Relaxed structures from a DFT study of Ni on Ga's site at the threading screw (c-type) dislocation in GaN (P63mc)

They can include metastable forms and reference structures, such as a clean host or a free molecule. Learned potentials proposed many of the starting structures, and made any amorphous part.

The defect in the dipole's cell (Ga335N336Ni, net moment 1 μB), relaxed in r2SCAN:
672
Lattice="17.5781 -19.2567 2.5678 20.6375 19.2567 -2.5087 0 0 10.3674" pbc="T T T"
N 15.388 13.297 -1.378
N 16.967 10.536 -1.331
N 23.315 10.557 -1.309
N 24.901 13.322 -1.301
N 20.141 10.551 -1.242
N 18.555 13.309 -1.185
N 21.729 13.319 -1.164
N 20.133 16.077 -0.951
N 23.304 16.088 -0.997
Ga 13.746 8.705 -0.906
Ga 26.523 8.718 -0.907
Ga 15.35 11.45 -0.787
Ga 24.926 5.981 -0.676
Ga 16.94 8.704 -0.675
Ga 23.332 8.721 -0.671
Ga 24.93 11.468 -0.743
Ga 15.338 5.955 -0.65
Ga 20.135 8.716 -0.594
Ga 18.541 11.456 -0.614
Ga 21.737 11.464 -0.599
Ga 16.949 14.201 -0.564
Ga 18.535 5.966 -0.5
Ga 21.728 5.98 -0.505
Ga 20.14 14.207 -0.46
Ga 23.331 14.216 -0.516
N 4.261 3.246 -0.259
Ga 16.942 3.217 -0.318
Ga 20.131 3.229 -0.264
Ga 23.315 3.252 -0.326
Ga 18.542 16.951 -0.242
Ga 21.721 16.961 -0.231
Ga 12.195 0.462 0.021
Ga 15.376 0.469 -0.004
Ga 18.556 0.474 0.016
Ga 21.728 0.491 0.034
Ga 24.885 0.538 0.018
N 32.886 3.201 -0.049
N 7.501 3.237 0.055
N 9.266 0.39 0.23
Ga 2.648 2.29 0.221
Ga 17.001 -2.283 0.328
Ga 5.836 2.289 0.346
Ga 23.38 -2.245 0.419
Ga 34.5 2.262 0.356
N 29.787 3.279 0.404
N 31.246 5.988 0.41
N 28.252 -3.147 0.549
Ga 13.821 -2.285 0.478
N 9.053 5.962 0.505
Ga 31.296 2.25 0.579
Ga 26.586 -2.153 0.665
N 10.618 8.72 0.707
N 29.651 8.721 0.699
N 29.787 -5.939 0.835
Ga 24.985 -4.986 0.809
N 8.95 -3.151 0.766
N 10.738 3.222 0.809
Ga 32.867 5.012 0.783
N 7.432 -5.932 0.904
Ga 12.241 -5.028 0.896
Ga 10.633 -2.248 0.931
Ga 9.053 2.388 0.871
Ga 7.396 5.038 0.872
N 28.063 5.933 0.885
N 12.217 5.956 0.979
N 13.787 8.71 1.05
N 26.487 8.716 1.048
Ga 10.649 -7.778 1.118
Ga 26.566 -7.768 1.099
Ga 28.145 -4.99 1.226
N 31.415 -3.186 1.175
Ga 29.72 4.963 1.214
Ga 8.985 7.789 1.157
N 15.388 11.45 1.166
N 24.903 11.487 1.213
Ga 9.063 -4.992 1.349
N 5.82 -3.169 1.306
N 15.364 5.929 1.307
N 24.912 5.931 1.279
N 16.959 8.693 1.279
N 23.317 8.71 1.283
N 18.554 11.464 1.34
N 13.791 3.144 1.444
N 26.465 3.11 1.404
Ga 10.58 5.031 1.395
N 21.721 5.949 1.449
N 20.135 8.707 1.359
N 21.729 11.474 1.354
N 16.98 14.223 1.39
N 23.315 14.247 1.439
Ga 7.479 -7.78 1.478
Ga 29.736 -7.782 1.464
N 34.544 -3.181 1.524
N 18.542 5.939 1.454
Ga 12.16 7.796 1.546
Ga 28.117 7.766 1.505
N 20.145 14.232 1.493
Ga 29.775 -2.299 1.575
N 16.956 3.172 1.639
N 23.283 3.187 1.629
Ga 31.342 -5.053 1.706
N 7.167 -0.375 1.655
N 28.775 0.427 1.694
N 20.126 3.185 1.691
Ga 13.752 10.547 1.66
Ga 26.527 10.548 1.698
N 18.56 16.99 1.712
N 21.724 16.999 1.724
Ga 5.881 -5.038 1.773
N 1.044 -0.413 1.844
N 4.176 -0.393 1.797
Ga 26.545 4.984 1.81
Ga 15.342 7.79 1.848
Ga 24.938 7.788 1.836
Ga 7.402 -2.257 1.88
N 32.946 -0.399 1.859
N 36.105 -0.421 1.91
N 29.779 -0.301 1.921
Ga 13.745 5.033 1.875
Ga 16.951 10.531 1.9
Ga 23.34 10.549 1.92
Ga 15.372 13.262 1.855
Ga 24.935 13.308 1.927
N 12.244 0.294 1.976
N 15.4 0.399 1.952
N 18.562 0.423 1.971
N 21.721 0.431 1.991
N 24.851 0.408 1.984
Ni 27.684 1.698 2.029
Ga 18.541 7.795 2.003
Ga 21.738 7.804 2.002
Ga 20.143 10.545 1.989
Ga 18.551 13.284 2.045
Ga 12.223 2.222 2.056
Ga 16.941 5.047 2.105
Ga 23.333 5.062 2.088
Ga 21.742 13.296 2.065
N 18.631 -16.019 2.236
Ga 4.259 -2.283 2.18
Ga 32.944 -2.303 2.165
N 2.632 2.352 2.177
Ga 20.136 5.057 2.171
Ga 23.333 16.052 2.23
N 15.434 -16.029 2.279
N 17.007 -2.336 2.282
N 20.195 -2.325 2.277
Ga 8.806 0.343 2.303
Ga 15.368 2.291 2.324
Ga 24.889 2.327 2.298
N 34.462 2.334 2.32
N 5.813 2.382 2.296
Ga 20.142 16.037 2.278
N 13.83 -2.361 2.43
N 23.391 -2.32 2.379
Ga 18.542 2.305 2.408
Ga 21.717 2.317 2.415
N 17.012 -13.287 2.482
N 20.221 -13.278 2.501
N 18.609 -5.071 2.489
N 21.807 -5.061 2.549
N 13.803 -13.292 2.615
N 18.613 -10.546 2.596
N 17.011 -7.813 2.622
N 20.213 -7.803 2.619
N 15.415 -5.081 2.578
N 26.632 -2.268 2.641
Ga 2.617 0.463 2.58
Ga 5.725 0.474 2.577
N 31.235 2.371 2.584
N 23.431 -13.279 2.689
N 15.407 -10.553 2.662
N 21.82 -10.536 2.683
Ga 16.986 -0.453 2.707
Ga 20.143 -0.444 2.72
Ga 34.536 0.441 2.673
Ga 31.503 0.527 2.727
Ga 37.684 0.454 2.655
N 32.844 5.068 2.744
Ga 17.04 -16.973 2.785
N 13.813 -7.816 2.777
N 23.417 -7.786 2.767
N 12.229 -5.095 2.848
N 25.012 -5.029 2.765
Ga 13.835 -0.46 2.753
Ga 23.28 -0.433 2.772
N 8.966 2.271 2.826
N 7.425 5.066 2.825
N 12.205 -10.534 2.876
N 25.019 -10.535 2.923
N 10.677 -2.423 2.891
Ga 26.324 -0.409 2.915
Ga 18.616 -14.218 3.044
Ga 18.603 -3.203 2.986
Ga 21.782 -3.193 3.038
Ga 4.211 3.216 2.967
Ga 15.424 -14.227 3.096
Ga 21.8 -14.215 3.14
N 10.607 -7.778 3.076
N 26.604 -7.774 3.056
Ga 15.435 -3.213 3.065
Ga 10.714 -0.538 3.105
N 9.032 7.777 3.115
Ga 17.018 -11.471 3.219
Ga 20.205 -11.461 3.233
Ga 17.022 -5.964 3.201
Ga 20.202 -5.952 3.19
N 28.197 -5.015 3.185
Ga 24.983 -3.155 3.224
Ga 32.868 3.198 3.172
N 29.611 4.968 3.192
Ga 15.428 -8.724 3.326
Ga 18.612 -8.712 3.251
Ga 21.798 -8.699 3.327
Ga 23.389 -5.931 3.328
N 9.009 -4.997 3.31
Ga 7.381 3.184 3.267
Ga 13.826 -11.475 3.354
Ga 23.387 -11.459 3.403
N 7.432 -7.762 3.436
N 29.781 -7.778 3.422
Ga 13.85 -5.979 3.372
Ga 12.297 -3.246 3.357
N 10.625 4.978 3.357
Ga 12.238 -8.71 3.546
N 29.921 -2.423 3.522
N 12.201 7.762 3.505
N 28.064 7.768 3.464
Ga 10.652 -11.474 3.635
Ga 24.976 -8.698 3.55
Ga 26.557 -5.93 3.636
Ga 31.261 5.905 3.626
N 13.786 10.54 3.616
Ga 10.652 -5.944 3.71
N 31.412 -5.073 3.656
N 5.847 -4.985 3.732
Ga 29.533 3.099 3.666
Ga 8.979 5.933 3.729
N 26.489 10.549 3.654
Ga 28.177 -3.182 3.763
N 7.432 -2.174 3.839
N 13.79 4.992 3.833
N 26.444 5.007 3.764
N 15.371 7.772 3.804
N 24.893 7.788 3.791
N 15.379 13.308 3.807
Ga 9.06 -8.711 3.874
Ga 28.148 -8.701 3.886
N 27.852 2.122 3.855
Ga 10.57 8.709 3.934
Ga 29.696 8.697 3.923
N 16.964 10.541 3.853
N 20.139 10.552 3.942
N 23.315 10.555 3.874
N 24.901 13.319 3.883
Ga 9.079 -3.173 3.971
N 12.237 2.179 4.002
Ga 10.563 3.142 4.002
N 23.292 5.035 4.043
N 18.548 7.784 3.956
N 21.721 7.794 3.955
N 18.55 13.313 3.999
N 21.728 13.319 4.02
Ga 29.741 -5.95 4.06
Ga 7.479 -5.942 4.131
N 32.996 -2.271 4.116
N 4.262 -2.235 4.136
N 16.958 5.017 4.06
N 20.128 5.03 4.124
Ga 28.098 5.935 4.102
Ga 12.15 5.939 4.206
N 20.127 16.08 4.234
N 23.302 16.087 4.186
Ga 29.827 -0.692 4.345
N 15.372 2.249 4.277
N 24.817 2.26 4.255
Ga 13.746 8.706 4.278
Ga 26.525 8.708 4.274
Ga 31.396 -3.295 4.42
N 18.541 2.267 4.362
N 21.698 2.274 4.369
Ga 15.346 11.457 4.396
Ga 24.931 11.464 4.44
Ga 5.902 -3.182 4.531
N 2.658 0.503 4.532
N 5.857 0.538 4.509
Ga 15.337 5.956 4.534
Ga 24.92 5.974 4.502
Ga 16.938 8.707 4.508
Ga 23.333 8.718 4.511
N 34.526 0.482 4.627
N 37.694 0.492 4.609
Ga 26.449 3.229 4.569
Ga 20.135 8.717 4.589
Ga 18.54 11.459 4.57
Ga 21.737 11.464 4.584
Ga 16.942 14.208 4.62
N 17.022 -16.918 4.743
N 13.77 -0.51 4.709
N 16.964 -0.491 4.661
N 20.137 -0.483 4.674
N 23.286 -0.478 4.726
N 31.368 0.413 4.664
Ga 13.734 3.204 4.667
Ga 18.533 5.968 4.683
Ga 21.726 5.979 4.677
Ga 20.137 14.209 4.723
Ga 23.33 14.215 4.668
Ga 34.54 -3.235 4.752
N 26.343 -0.5 4.832
N 18.591 -3.228 4.941
Ga 7.511 -0.405 4.894
Ga 27.972 0.469 4.95
N 4.258 3.246 4.925
Ga 16.938 3.218 4.867
Ga 20.121 3.231 4.921
Ga 23.293 3.246 4.861
Ga 18.532 16.955 4.942
N 18.612 -14.172 4.999
N 15.387 -3.235 5.022
N 21.794 -3.221 4.994
Ga 4.269 -0.451 5.032
Ga 21.717 16.961 4.953
N 15.41 -14.182 5.052
N 21.808 -14.161 5.094
N 20.21 -5.962 5.144
Ga 1.074 -0.463 5.074
Ga 32.955 -0.513 5.102
Ga 36.115 -0.476 5.141
N 10.465 -0.407 5.084
N 32.825 3.214 5.132
N 17.009 -11.442 5.173
N 20.213 -11.433 5.186
N 18.611 -8.702 5.204
N 17.003 -5.969 5.155
N 25.007 -3.213 5.187
Ga 12.193 0.462 5.205
Ga 15.373 0.469 5.181
Ga 18.548 0.474 5.202
Ga 21.706 0.489 5.228
N 7.5 3.237 5.239
N 13.803 -11.449 5.31
N 15.404 -8.709 5.28
N 21.818 -8.697 5.281
N 13.794 -5.969 5.329
N 23.418 -5.954 5.286
N 12.164 -3.212 5.32
Ga 24.827 0.536 5.262
N 23.415 -11.44 5.358
N 9.265 0.39 5.415
Ga 2.643 2.291 5.405
Ga 15.428 -16.058 5.509
Ga 18.614 -16.047 5.465
N 12.196 -8.712 5.503
N 25.018 -8.705 5.507
Ga 16.997 -2.285 5.512
Ga 20.18 -2.278 5.506
Ga 5.835 2.289 5.53
Ga 34.469 2.27 5.538
N 10.599 -11.485 5.594
N 26.618 -5.941 5.595
Ga 23.363 -2.262 5.601
N 31.222 5.955 5.584
Ga 17.014 -13.302 5.711
Ga 20.199 -13.291 5.73
N 10.589 -5.944 5.67
Ga 18.603 -5.036 5.719
N 28.233 -3.147 5.721
Ga 13.819 -2.287 5.663
N 29.536 3.183 5.7
N 9.053 5.961 5.689
Ga 13.823 -13.31 5.838
Ga 18.607 -10.544 5.826
N 9.018 -8.714 5.831
N 28.196 -8.714 5.843
Ga 20.201 -7.786 5.849
Ga 15.42 -5.043 5.809
Ga 21.79 -5.026 5.78
Ga 31.243 2.293 5.762
Ga 23.38 -13.295 5.915
Ga 15.419 -10.553 5.891
Ga 21.794 -10.537 5.912
Ga 17.014 -7.795 5.852
N 8.948 -3.153 5.95
Ga 26.532 -2.238 5.884
N 10.618 8.718 5.89
N 29.648 8.72 5.88
Ga 13.827 -7.801 6.008
Ga 23.388 -7.778 5.996
N 29.785 -5.938 6.016
Ga 24.97 -5.01 5.999
N 10.738 3.222 5.993
Ga 32.867 5.021 5.981
Ga 12.227 -10.563 6.102
N 7.431 -5.936 6.088
Ga 12.239 -5.031 6.08
Ga 10.632 -2.249 6.115
Ga 9.052 2.388 6.055
Ga 7.396 5.037 6.055
N 28.035 5.96 6.055
Ga 24.979 -10.544 6.151
N 12.218 5.954 6.163
N 13.788 8.708 6.234
N 26.48 8.724 6.23
Ga 10.646 -7.784 6.302
Ga 26.565 -7.772 6.283
Ga 8.985 7.788 6.34
N 15.389 11.448 6.349
Ga 28.145 -4.988 6.405
N 31.372 -3.158 6.359
Ga 29.69 5.014 6.384
N 24.9 11.49 6.396
Ga 9.062 -4.994 6.533
N 5.819 -3.171 6.49
N 26.465 3.173 6.514
N 15.365 5.928 6.491
N 24.891 5.951 6.457
N 16.959 8.692 6.462
N 20.134 8.707 6.542
N 23.311 8.717 6.465
N 18.554 11.464 6.523
N 21.727 11.476 6.537
Ga 29.736 -7.78 6.648
N 13.793 3.144 6.628
Ga 10.58 5.03 6.579
N 18.543 5.937 6.638
N 21.72 5.948 6.632
N 16.981 14.223 6.573
N 23.315 14.248 6.622
Ga 7.478 -7.785 6.662
N 34.527 -3.172 6.708
Ga 12.16 7.795 6.73
Ga 28.111 7.786 6.693
N 20.145 14.232 6.676
Ga 29.726 -2.221 6.787
N 7.166 -0.376 6.839
N 16.961 3.171 6.824
N 23.318 3.183 6.818
Ga 13.754 10.544 6.844
Ga 31.328 -5.033 6.889
N 28.244 0.357 6.924
N 20.139 3.182 6.877
Ga 26.524 10.554 6.882
N 18.562 16.988 6.894
N 21.725 16.999 6.907
Ga 5.881 -5.04 6.957
N 1.038 -0.413 7.028
N 4.173 -0.393 6.981
Ga 28.124 2.318 6.969
Ga 26.521 5.05 6.987
Ga 15.342 7.788 7.032
Ga 24.929 7.804 7.022
Ga 15.373 13.261 7.036
Ga 7.401 -2.258 7.064
N 32.902 -0.384 7.057
N 36.087 -0.416 7.097
N 15.405 0.398 7.137
Ga 13.745 5.033 7.059
Ga 16.951 10.53 7.083
Ga 23.337 10.553 7.104
Ga 24.935 13.31 7.11
N 29.549 -0.276 7.222
N 12.246 0.294 7.16
N 18.576 0.422 7.157
N 21.759 0.43 7.182
N 24.965 0.428 7.212
Ga 12.225 2.222 7.241
Ga 18.541 7.794 7.187
Ga 21.736 7.804 7.186
Ga 20.143 10.545 7.173
Ga 18.551 13.284 7.228
Ga 21.742 13.296 7.249
Ga 16.942 5.046 7.29
Ga 23.33 5.064 7.276
N 18.624 -16.019 7.42
Ga 4.258 -2.283 7.363
Ga 32.918 -2.296 7.352
N 2.631 2.352 7.36
Ga 20.137 5.055 7.356
Ga 23.334 16.052 7.413
N 15.412 -16.028 7.465
N 17.01 -2.336 7.466
N 20.201 -2.322 7.462
Ga 8.806 0.342 7.486
Ga 15.371 2.291 7.508
Ga 24.938 2.341 7.509
N 34.463 2.341 7.495
N 5.812 2.381 7.479
Ga 20.143 16.037 7.461
N 13.831 -2.362 7.614
N 23.406 -2.313 7.559
Ga 18.551 2.304 7.593
Ga 21.739 2.316 7.599
N 17.008 -13.288 7.666
N 20.219 -13.278 7.685
N 18.61 -5.069 7.673
N 21.81 -5.055 7.734
N 31.254 2.434 7.73
N 13.793 -13.294 7.797
N 15.404 -10.555 7.845
N 18.612 -10.546 7.78
N 17.01 -7.813 7.806
N 20.213 -7.801 7.803
N 15.415 -5.082 7.762
Ga 2.614 0.462 7.763
Ga 5.724 0.474 7.76
Ga 37.675 0.454 7.839
Ga 31.39 0.561 7.844
N 23.43 -13.28 7.873
N 21.819 -10.536 7.867
N 26.638 -2.304 7.858
Ga 13.838 -0.46 7.937
Ga 16.994 -0.452 7.89
Ga 20.168 -0.441 7.904
Ga 34.509 0.447 7.862
N 32.852 5.084 7.936
Ga 17.029 -16.971 7.969
N 13.81 -7.821 7.961
N 23.416 -7.786 7.952
N 12.229 -5.095 8.032
N 25.01 -5.028 7.956
Ga 23.355 -0.422 7.95
Ga 26.594 -0.386 8.007
N 8.966 2.271 8.01
N 7.425 5.066 8.009
N 12.196 -10.546 8.058
N 25.018 -10.537 8.107
N 10.677 -2.424 8.074
Ga 18.613 -14.217 8.228
N 26.603 -7.78 8.239
Ga 15.437 -3.213 8.249
Ga 18.607 -3.2 8.17
Ga 21.794 -3.183 8.22
Ga 4.211 3.216 8.151
Ga 15.42 -14.225 8.28
Ga 21.798 -14.215 8.323
N 10.606 -7.779 8.259
Ga 10.715 -0.538 8.288
N 29.633 5.093 8.325
N 9.031 7.777 8.298
Ga 17.017 -11.471 8.403
Ga 20.204 -11.461 8.417
Ga 18.612 -8.711 8.435
Ga 17.023 -5.963 8.384
Ga 20.204 -5.948 8.374
N 28.2 -5.038 8.366
Ga 24.99 -3.147 8.422
Ga 32.895 3.207 8.367
Ga 13.825 -11.475 8.538
Ga 15.428 -8.724 8.509
Ga 21.798 -8.699 8.511
Ga 23.388 -5.93 8.514
N 9.009 -4.997 8.493
Ga 12.298 -3.247 8.54
Ga 7.381 3.184 8.451
N 10.625 4.978 8.54
Ga 23.386 -11.46 8.587
N 7.431 -7.762 8.619
N 29.783 -7.783 8.606
Ga 13.849 -5.981 8.555
Ga 12.235 -8.715 8.728
Ga 24.974 -8.7 8.734
N 29.912 -2.449 8.731
N 12.2 7.762 8.688
N 28.064 7.793 8.651
Ga 10.643 -11.48 8.816
Ga 26.555 -5.936 8.817
N 31.413 -5.074 8.838
Ga 31.284 5.958 8.824
N 13.787 10.538 8.801
N 26.488 10.557 8.838
Ga 10.653 -5.944 8.894
N 5.848 -4.985 8.915
Ga 28.178 -3.216 8.95
N 27.966 2.357 8.906
Ga 29.709 3.279 8.93
N 26.452 5.039 8.944
Ga 8.979 5.933 8.913
N 7.433 -2.174 9.023
N 13.79 4.992 9.017
N 15.371 7.771 8.988
N 24.892 7.797 8.977
Ga 9.061 -8.71 9.058
Ga 28.148 -8.703 9.069
N 18.549 7.782 9.14
N 21.721 7.795 9.138
Ga 10.57 8.709 9.117
Ga 29.701 8.711 9.109
Ga 29.746 -5.957 9.243
Ga 9.08 -3.173 9.154
N 12.238 2.179 9.186
Ga 10.563 3.142 9.185
N 16.959 5.017 9.244
N 23.297 5.043 9.227
Ga 7.48 -5.941 9.315
N 32.997 -2.274 9.297
N 4.263 -2.235 9.319
Ga 29.716 -0.633 9.304
N 20.131 5.03 9.308
Ga 28.109 5.962 9.295
Ga 12.149 5.938 9.39
N 15.374 2.25 9.461
N 18.548 2.268 9.546
N 24.877 2.303 9.452
Ga 31.398 -3.293 9.601
N 21.717 2.279 9.55
Ga 5.903 -3.182 9.715
N 2.66 0.503 9.716
N 5.858 0.538 9.692
N 16.969 -0.49 9.844
N 31.34 0.412 9.803
N 34.525 0.476 9.811
N 37.695 0.49 9.792
Ga 26.53 3.268 9.814
N 17.022 -16.918 9.925
Ga 34.54 -3.234 9.934
N 13.772 -0.509 9.892
N 20.151 -0.479 9.856
N 23.318 -0.467 9.898
Ga 13.736 3.204 9.85
N 26.493 -0.373 9.99
N 18.598 -3.224 10.125
Ga 7.512 -0.405 10.078
Ga 28.078 0.775 10.064
N 15.413 -14.179 10.236
N 18.613 -14.171 10.183
N 15.39 -3.233 10.205
N 21.809 -3.211 10.178
Ga 4.27 -0.451 10.215
N 21.808 -14.161 10.277
N 17.006 -5.966 10.338
N 20.215 -5.957 10.328
Ga 1.075 -0.464 10.256
Ga 32.921 -0.501 10.252
Ga 36.112 -0.479 10.32
N 10.466 -0.407 10.267
N 17.012 -11.44 10.357
N 20.215 -11.431 10.37
N 18.614 -8.699 10.388
N 25.042 -3.169 10.382
N 13.809 -11.441 10.493
N 23.415 -11.439 10.542
N 15.408 -8.705 10.463
N 21.822 -8.692 10.466
N 13.797 -5.964 10.511
N 23.429 -5.94 10.471
N 12.166 -3.209 10.503
Ga 18.614 -16.047 10.648
Ga 15.432 -16.057 10.69
N 12.202 -8.7 10.684
N 25.019 -8.702 10.691
Ga 20.188 -2.274 10.688
N 10.613 -11.449 10.77
N 26.622 -5.936 10.777
Ga 17.016 -13.301 10.895
Ga 20.2 -13.29 10.913
N 10.591 -5.939 10.853
Ga 18.607 -5.033 10.902
Ga 13.833 -13.3 11.028
Ga 18.609 -10.542 11.01
N 9.02 -8.703 11.014
N 28.195 -8.713 11.027
Ga 17.017 -7.792 11.036
Ga 20.204 -7.782 11.032
Ga 15.423 -5.04 10.992
Ga 21.796 -5.019 10.962
Ga 23.38 -13.294 11.099
Ga 15.424 -10.549 11.076
Ga 21.796 -10.534 11.096
Ga 13.832 -7.794 11.191
Ga 23.393 -7.77 11.179
Ga 12.239 -10.545 11.287
Ga 24.979 -10.542 11.334
